Relaxed crystal structures

MgMnInTe3 (P3m1), relaxed in r2SCAN+rVV10:
{"group": "P3m1", "cell": {"a": 4.479, "c": 22.883}, "sites": [["Te", "1a", 0, 0, 0], ["Mn", "1b", "1/3", "2/3", 0.0406], ["Mn", "1a", 0, 0, 0.1186], ["Te", "1b", "1/3", "2/3", 0.1592], ["Te", "1a", 0, 0, 0.3102], ["Mg", "1b", "1/3", "2/3", 0.3485], ["Mg", "1a", 0, 0, 0.4374], ["Te", "1b", "1/3", "2/3", 0.4755], ["Te", "1a", 0, 0, 0.6215], ["In", "1c", "2/3", "1/3", 0.6775], ["In", "1c", "2/3", "1/3", 0.799], ["Te", "1b", "1/3", "2/3", 0.8551]]}

MnInSn2Te2 (P-3m1), relaxed in r2SCAN+rVV10:
{"group": "P-3m1", "cell": {"a": 4.481, "c": 23.374}, "sites": [["Mn", "2d", "1/3", "2/3", 0.9618], ["Te", "2d", "1/3", "2/3", 0.0779], ["Te", "2d", "1/3", "2/3", 0.7778], ["In", "2d", "1/3", "2/3", 0.2771], ["Sn", "2d", "1/3", "2/3", 0.3966], ["Sn", "2c", 0, 0, 0.4398]]}

CrTe (P-3m1), relaxed in r2SCAN+rVV10:
{"group": "P-3m1", "cell": {"a": 4.462, "c": 6.738}, "sites": [["Cr", "2d", "1/3", "2/3", 0.1389], ["Te", "2d", "1/3", "2/3", 0.735]]}

Ga3CrTe5 (P3m1), relaxed in r2SCAN+rVV10:
{"group": "P3m1", "cell": {"a": 4.073, "c": 18.476}, "sites": [["Te", "1a", 0, 0, 0], ["Cr", "1b", "1/3", "2/3", 0.0776], ["Te", "1c", "2/3", "1/3", 0.1542], ["Ga", "1c", "2/3", "1/3", 0.2928], ["Te", "1a", 0, 0, 0.3593], ["Te", "1b", "1/3", "2/3", 0.547], ["Ga", "1a", 0, 0, 0.6157], ["Ga", "1a", 0, 0, 0.7471], ["Te", "1b", "1/3", "2/3", 0.8146]]}

CrGe3Te2 (R-3m), relaxed in r2SCAN+rVV10:
{"group": "R-3m", "cell": {"a": 4.037, "c": 63.856}, "sites": [["Ge", "6c", 0, 0, 0.673], ["Ge", "6c", 0, 0, 0.7114], ["Ge", "6c", 0, 0, 0.0571], ["Te", "6c", 0, 0, 0.0981], ["Cr", "6c", 0, 0, 0.4536], ["Te", "6c", 0, 0, 0.8093]]}

In3CrTe5 (P3m1), relaxed in r2SCAN+rVV10:
{"group": "P3m1", "cell": {"a": 4.232, "c": 19.182}, "sites": [["Te", "1a", 0, 0, 0], ["Cr", "1b", "1/3", "2/3", 0.0723], ["Te", "1c", "2/3", "1/3", 0.1428], ["In", "1c", "2/3", "1/3", 0.2861], ["Te", "1a", 0, 0, 0.3588], ["Te", "1b", "1/3", "2/3", 0.5334], ["In", "1a", 0, 0, 0.6084], ["In", "1a", 0, 0, 0.7531], ["Te", "1b", "1/3", "2/3", 0.8269]]}

Ga2CrAsTe3 (P3m1), relaxed in r2SCAN+rVV10:
{"group": "P3m1", "cell": {"a": 4.046, "c": 13.221}, "sites": [["Te", "1a", 0, 0, 0], ["Cr", "1b", "1/3", "2/3", 0.1092], ["Te", "1c", "2/3", "1/3", 0.2174], ["Ga", "1c", "2/3", "1/3", 0.4134], ["As", "1a", 0, 0, 0.4739], ["Ga", "1a", 0, 0, 0.6565], ["Te", "1b", "1/3", "2/3", 0.7501]]}

Ga2CrSbTe3 (R3m), relaxed in r2SCAN+rVV10:
{"group": "R3m", "cell": {"a": 4.168, "c": 39.473}, "sites": [["Te", "3a", 0, 0, 0], ["Cr", "3a", 0, 0, 0.3689], ["Te", "3a", 0, 0, 0.7371], ["Ga", "3a", 0, 0, 0.803], ["Sb", "3a", 0, 0, 0.1603], ["Ga", "3a", 0, 0, 0.2266], ["Te", "3a", 0, 0, 0.5896]]}

In2CrAsTe3 (R3m), relaxed in r2SCAN:
{"group": "R3m", "cell": {"a": 4.251, "c": 41.186}, "sites": [["Te", "3a", 0, 0, 0], ["Cr", "3a", 0, 0, 0.3669], ["Te", "3a", 0, 0, 0.7334], ["In", "3a", 0, 0, 0.8011], ["As", "3a", 0, 0, 0.1573], ["In", "3a", 0, 0, 0.2205], ["Te", "3a", 0, 0, 0.5872]]}

In2CrAsTe3 (R3m), relaxed in r2SCAN+rVV10:
{"group": "R3m", "cell": {"a": 4.226, "c": 40.513}, "sites": [["Te", "3a", 0, 0, 0], ["Cr", "3a", 0, 0, 0.3675], ["Te", "3a", 0, 0, 0.7345], ["In", "3a", 0, 0, 0.8031], ["As", "3a", 0, 0, 0.1596], ["In", "3a", 0, 0, 0.2237], ["Te", "3a", 0, 0, 0.591]]}
